Relaxed structures: amorphous La61Al39 oxide

A learned potential made each cell by melting and quenching, and DFT then relaxed it at 0 K.

A cell of the glass, with its volume free (Al15La25O60), relaxed in r2SCAN+rVV10:
100
Lattice="11.5473 0 0 0 11.5473 0 0 0 11.5473" pbc="T T T"
Al 9.776 4.853 0.093
La 2.043 7.836 0.633
Al 7.093 6.051 0.779
O 2.746 0.549 1.051
O 11.366 7.949 1.23
O 1.899 5.62 1.296
O 5.372 1.735 1.494
La 7.523 2.352 1.475
La 5.647 8.835 1.495
O 6.571 4.573 1.579
La 0.938 2.214 1.665
O 9.915 5.023 1.829
La 4.008 4.896 1.905
O 0.104 11.255 1.887
La 9.315 8.576 2.023
O 7.344 7.251 2.069
O 9.966 2.237 2.252
O 4.154 7.193 2.373
O 2.919 2.935 2.656
O 8.081 10.387 2.678
O 1.819 8.74 2.861
Al 9.929 3.788 3.063
La 0.251 6.376 3.069
Al 0.789 10.128 3.106
La 3.942 0.869 3.177
O 4.861 10.021 3.33
La 9.831 0.339 3.625
O 0.08 3.909 3.6
O 7.625 1.373 3.777
O 10.784 9.657 3.821
O 9.688 7.116 4.016
O 8.617 4.04 4.189
O 1.688 11.209 4.193
La 7.561 6.158 4.281
La 3.519 8.164 4.415
La 6.773 10.749 4.575
O 1.651 6.679 5.013
Al 0.196 3.449 5.298
O 5.108 0.769 5.364
O 7.314 8.592 5.356
O 10.612 2.108 5.482
O 5.118 6.515 5.645
La 7.917 2.439 5.782
La 9.794 8.815 5.856
Al 1.676 10.764 5.899
O 9.008 11.239 5.854
O 1.809 3.428 5.989
O 11.145 4.9 6.118
O 3.001 9.689 6.341
Al 0.922 6.084 6.475
O 8.311 6.156 6.509
O 0.191 10.14 6.613
O 1.927 0.684 6.83
O 6.459 3.791 6.816
La 4.353 4.621 6.887
Al 9.926 5.798 7.031
O 11.149 7.155 7.181
La 10.726 0.581 7.308
Al 1.988 2.352 7.341
La 6.451 7.719 7.299
La 4.376 0.261 7.437
O 2.096 5.962 7.774
O 3.544 2.596 8.098
O 6.604 0.289 8.243
O 8.555 8.452 8.25
La 2.294 8.371 8.37
O 0.657 2.438 8.511
O 4.738 9.255 8.517
O 8.687 2.261 8.575
O 9.713 5.283 8.65
O 5.455 5.89 8.693
La 7.612 4.57 9.025
Al 7.17 1.562 9.266
O 10.021 0.062 9.446
La 8.008 10.25 9.603
O 6.182 2.869 9.791
La 10.216 7.365 9.802
O 4.274 0.106 10.046
O 0.724 8.623 10.02
O 1.558 0.048 10.054
Al 0.937 1.704 10.06
La 1.701 4.919 10.086
O 3.126 6.976 10.114
Al 4.825 9.94 10.107
Al 9.493 1.795 10.27
Al 4.667 6.137 10.263
O 7.939 0.98 10.798
O 11.246 5.459 10.898
La 4.348 2.334 11.03
O 1.934 2.778 11.018
O 4.022 4.652 10.998
O 6.263 9.737 11.001
O 11.084 1.628 11.111
O 9.038 3.377 11.053
O 9.384 9.201 11.13
Al 2.9 11.236 11.127
O 8.457 6.003 11.186
La 11.243 10.535 11.212
O 3.495 9.579 11.269
O 5.747 6.779 11.455

A cell of the glass, with its volume free (Al15La25O60), relaxed in r2SCAN+rVV10:
100
Lattice="11.575 0 0 0 11.575 0 0 0 11.575" pbc="T T T"
Al 10.906 1.319 0.309
O 6.775 11.28 0.509
O 9.354 0.573 0.63
La 11.469 4.895 0.627
O 9.657 8.884 0.578
O 1 7.119 0.668
Al 4.84 8.34 0.755
O 0.465 0.119 0.931
La 8.037 6.802 0.854
O 2.139 4.306 1.219
Al 7.746 0.881 1.3
O 4.104 9.852 1.274
O 7.551 2.599 1.43
O 11.156 2.674 1.379
La 2.193 1.896 1.584
O 4.565 1.215 1.697
O 3.93 7.061 1.739
La 1.9 8.876 1.706
La 5.502 3.46 1.988
O 9.529 5.208 2.166
O 6.423 5.683 2.249
La 10.217 10.51 2.305
Al 5.226 6.75 2.942
O 7.913 0.314 2.969
La 9.427 2.665 3.041
O 5.985 8.346 2.967
La 5.437 10.994 3.044
O 3.266 3.135 3.449
La 2.332 5.375 3.381
O 0.256 6.635 3.351
O 0.63 9.772 3.537
Al 10.4 5.658 3.587
O 10.576 0.735 3.952
O 11.061 4.081 4.101
O 9.211 9.463 4.171
O 5.738 2.1 4.309
O 4.455 6.034 4.346
O 3.396 0.322 4.482
Al 3.981 1.994 4.571
O 9.412 6.447 4.82
La 7.368 8.264 4.864
La 11.193 8.213 5.015
La 0.941 0.064 5.194
O 6.464 10.306 5.164
La 8.521 0.017 5.286
O 8.323 2.706 5.299
Al 0.404 3.721 5.538
O 1.816 4.76 5.547
Al 6.593 2.499 5.809
O 1.127 2.209 5.964
O 3.958 2.536 6.247
O 1.292 7.249 6.302
La 8.61 4.882 6.45
La 4.145 5 6.558
O 6.336 4.012 6.706
O 6.741 1.054 6.829
O 3.634 8.998 6.828
O 10.459 0.196 6.853
O 10.86 4.031 6.875
O 9.634 9.055 6.907
O 0.752 9.816 6.853
O 7.427 7.158 7.051
Al 2.466 2.354 7.177
Al 2.002 8.555 7.188
La 4.421 11.015 7.159
Al 10.753 10.224 7.623
O 2.391 0.698 7.725
La 0.819 5.564 7.925
Al 8.846 7.837 7.855
O 2.46 3.846 8.088
O 9.856 6.425 8.243
La 10.084 2.098 8.327
Al 6.865 0.617 8.53
O 4.708 5.745 8.745
O 8.65 4.014 8.802
O 6.318 10.523 8.811
O 1.818 7.96 8.856
O 8.472 0.733 9.142
La 5.989 7.743 9.232
O 5.7 1.603 9.378
O 8.37 8.323 9.432
O 10.799 10.169 9.353
O 3.498 10.355 9.421
La 6.118 3.904 9.455
Al 8.924 5.584 9.574
La 1.351 0.033 9.842
Al 2.784 8.885 10.005
O 0.913 5.387 10.144
O 11.237 1.757 10.226
O 7.286 5.905 10.171
La 11.241 8.003 10.527
La 8.39 10.315 10.543
O 3.957 7.865 10.785
La 3.131 5.508 10.948
La 4.734 0.204 11.036
O 9.806 6.023 10.995
O 2.715 1.321 11.08
O 1.538 9.502 11.077
O 4.896 4.07 11.389
O 6.417 8.304 11.571
